Relaxed structures from a DFT study of these cases:
- solid Ga(C12H22N3)(Me)2 (C12H22N3 has SMILES CN(C)Cc1ccc(CNC(C)(C)C)[n-]1); molecular crystal, 4 formula units per primitive cell, hypothetical packing copied from the Al analogue
- gaseous Ga(C12H22N3)(Me)2 (C12H22N3 has SMILES CN(C)Cc1ccc(CNC(C)(C)C)[n-]1); 4 formula units per primitive cell, hypothetical packing copied from the Al analogue

They can include metastable forms, forms that only their symmetry keeps from distorting, and reference structures, such as a clean host or a free molecule. Many lattices were held, and may come from another functional.

The crystal (GaC14H28N3), relaxed in rev-vdW-DF2 with the lattice free:
{"group": "P2_1/c", "cell": {"a": 11.255, "b": 11.182, "c": 12.758, "beta": 98.3}, "sites": [["C", "4e", 0.0203, 0.7301, 0.8674], ["C", "4e", 0.0428, 0.6459, 0.3516], ["C", "4e", 0.0555, 0.0843, 0.1201], ["C", "4e", 0.0898, 0.2223, 0.5957], ["C", "4e", 0.0923, 0.5444, 0.6295], ["C", "4e", 0.1535, 0.1418, 0.3854], ["C", "4e", 0.1663, 0.118, 0.5745], ["C", "4e", 0.2091, 0.7185, 0.1281], ["C", "4e", 0.2792, 0.0865, 0.8824], ["C", "4e", 0.2806, 0.6653, 0.6232], ["C", "4e", 0.3346, 0.0634, 0.4849], ["C", "4e", 0.3408, 0.6309, 0.7344], ["C", "4e", 0.3759, 0.6834, 0.5502], ["C", "4e", 0.4232, 0.151, 0.1388], ["Ga", "4e", 0.2795, 0.1086, 0.0369], ["H", "4e", 0.0183, 0.6046, 0.5967], ["H", "4e", 0.0778, 0.6549, 0.854], ["H", "4e", 0.0803, 0.2068, 0.3864], ["H", "4e", 0.1103, 0.0358, 0.5596], ["H", "4e", 0.112, 0.0519, 0.3695], ["H", "4e", 0.1161, 0.5678, 0.7138], ["H", "4e", 0.1181, 0.6067, 0.3189], ["H", "4e", 0.1395, 0.7276, 0.1799], ["H", "4e", 0.1647, 0.6922, 0.0488], ["H", "4e", 0.1655, 0.593, 0.4997], ["H", "4e", 0.1888, 0.0986, 0.8375], ["H", "4e", 0.2028, 0.1648, 0.3197], ["H", "4e", 0.2333, 0.0996, 0.6452], ["H", "4e", 0.27, 0.6458, 0.1603], ["H", "4e", 0.2756, 0.6226, 0.7905], ["H", "4e", 0.3061, 0.5313, 0.9702], ["H", "4e", 0.3118, 0.5033, 0.3649], ["H", "4e", 0.3339, 0.7054, 0.4689], ["H", "4e", 0.3392, 0.1528, 0.8532], ["H", "4e", 0.3861, 0.0905, 0.4215], ["H", "4e", 0.3902, 0.5462, 0.7339], ["H", "4e", 0.3943, 0.0674, 0.5613], ["H", "4e", 0.3987, 0.1668, 0.2183], ["H", "4e", 0.4047, 0.7016, 0.7645], ["H", "4e", 0.4319, 0.6031, 0.5469], ["H", "4e", 0.4356, 0.742, 0.0795], ["H", "4e", 0.4594, 0.2349, 0.1113], ["H", "4e", 0.4954, 0.0837, 0.1452], ["N", "4e", 0.1346, 0.1645, 0.0881], ["N", "4e", 0.1998, 0.5656, 0.5756], ["N", "4e", 0.2333, 0.1444, 0.4864]]}

A free molecule (14 C, 1 Ga, 28 H and 3 N atoms), relaxed in rev-vdW-DF2:
46
pbc="F F F"
H 3.448 -0.788 -3.138
H 3.414 -2.527 -1.031
H 0.049 3.611 -3.58
H -0.807 3.789 -2.016
H -1.271 2.479 -3.139
H 2.205 3.433 -2.359
H 2.352 2.219 -1.047
H 1.31 3.657 -0.819
H 1.732 1.505 -3.732
H 0.128 0.74 -3.564
H -2.461 -1.828 0.619
H -2.875 -2.854 2.02
H -1.61 -3.372 0.892
H 0.082 -3.571 2.796
H -1.18 -3.109 3.958
H 0.348 -2.196 3.903
H -2.508 -1.012 3.665
H -2.203 0.089 2.296
H -1.016 -0.043 3.623
H 1.695 -2.493 1.391
H 0.322 -2.929 0.361
H -2.343 -0.36 -1.537
H -2.573 1.405 -1.434
H -2.989 0.385 -0.05
H 1.213 2.005 1.386
H -0.394 1.841 2.143
H -0.129 3.064 0.89
H 0.593 -0.523 1.99
C 2.714 -0.827 -2.335
C 2.7 -1.732 -1.232
C 1.604 -0.006 -2.191
C 1.58 -1.413 -0.471
N 0.519 2.157 -2.079
N 0.92 -0.367 -1.058
C -0.424 3.057 -2.742
C 1.659 2.911 -1.545
C 1.007 1.098 -2.996
C -2.048 -2.494 1.39
C -0.404 -2.714 3.285
C -1.729 -0.609 3.001
C 0.934 -2.078 0.705
C -1.027 -1.752 2.26
C -2.266 0.511 -0.869
C 0.129 2.038 1.195
N 0.019 -1.127 1.388
Ga -0.419 0.728 -0.192
